LiPbF3 (R3m)

LiPbF3 was derived from LiGeF3 (R3m; itself a constructed crystal) by replacing Ge by Pb.

VASP relaxed the cell in r2SCAN, with PBE PAW potentials (Li_sv, F, Pb_d), a 520 eV cutoff, Gaussian smearing of 0.02 eV. That geometry also served for the hybrid HSE06 (VASP). A copy was also relaxed with PBEsol (VASP).

Computing times, on virtual CPUs of a shared AMD EPYC server
Method | k-points | One run
r2SCAN (VASP) | 7×7×7 | not given
PBEsol (VASP) | 7×7×7 | not given
MS2 (GPAW) | 7×7×7 | 2.8 min on 2 CPUs
MS1 (VASP) | 7×7×7 | not given
DD-r2SCANH (VASP) | 4×4×4 | not given
HSE06 (VASP) | 4×4×4 | not given
RPA@r2SCAN (VASP) | n/a | not given
HSE06+BSE (VASP) | 9×9×9 | not given
One run is the wall time to compute the 5-atom cell from scratch, at fixed geometry with those k-points, plus any analysis of its bands, orbitals and charges, which differs between methods. One run of DD-r2SCANH (VASP) leaves out the run for its permittivity. The time of a method with +BSE in its name includes its semilocal bands and screening, but not the run whose gap it borrows. The RPA's time for a cell covers about twenty starts of its program, on the primitive cell and several k-meshes, which count as one run.

A machine-learned potential finds that this structure, once disturbed, distorts and gains at least 7 meV per atom. Spin-orbit coupling is left out of the properties listed below, though the crystal holds Pb.

Property | r2SCAN | HSE06 | PBEsol
Band gap (eV) | 4.76 | 5.59 | 4.13
Formation energy (eV/atom) | −2.829 | n/a | −2.580
Volume per atom (Å³) | 12.03 | n/a | 12.08
Mean static permittivity | n/a | n/a | 47.7
Harmonic-mean electron mass (m_e) | 0.432 | n/a | 0.428
Harmonic-mean hole mass (m_e) | 1.31 | n/a | 1.36

In r2SCAN the gap is direct; the valence edge is mainly F p and Pb s; the conduction edge is mainly Pb p. Excitons were added by the Bethe-Salpeter equation (HSE06+BSE, in VASP), on PBEsol bands moved rigidly to the gap of HSE06. The equation's k-mesh and limited bands can put its refractive index 5% off, or 10% near the absorption edge. HSE06's gap is often 1 to 3 eV too narrow in a wide-gap crystal, and about 1 eV in a thin film, which puts the excitons too low by as much, and an index up to 15% too high. In HSE06+BSE, the mean refractive index at 589 nm is 2.00.

At 0 K, PBEsol finds almost no stiffness against one strain. The RPA's numerical error is about 5 meV per atom in a crystal with a clear gap and 15 in one without, or at times three times that, so it doesn't resolve smaller differences. In RPA@r2SCAN (VASP), at the r2SCAN geometry, this crystal's formation energy from the elements is −2.709 eV/atom.

The crystal is trigonal (R3m). Its primitive cell in extended XYZ format, in Å:
5
Lattice="2.7523 1.5891 2.2921 -2.7523 1.5891 2.2921 0 -3.1781 2.2921" pbc="T T T"
Li 0 0 0.112
F -1.338 0.773 1.405
F 0 -1.545 1.405
F 1.338 0.773 1.405
Pb 0 0 3.279

Li has 6 F at 1.91 to 2.02 Å; Pb has 3 F at 2.43 Å.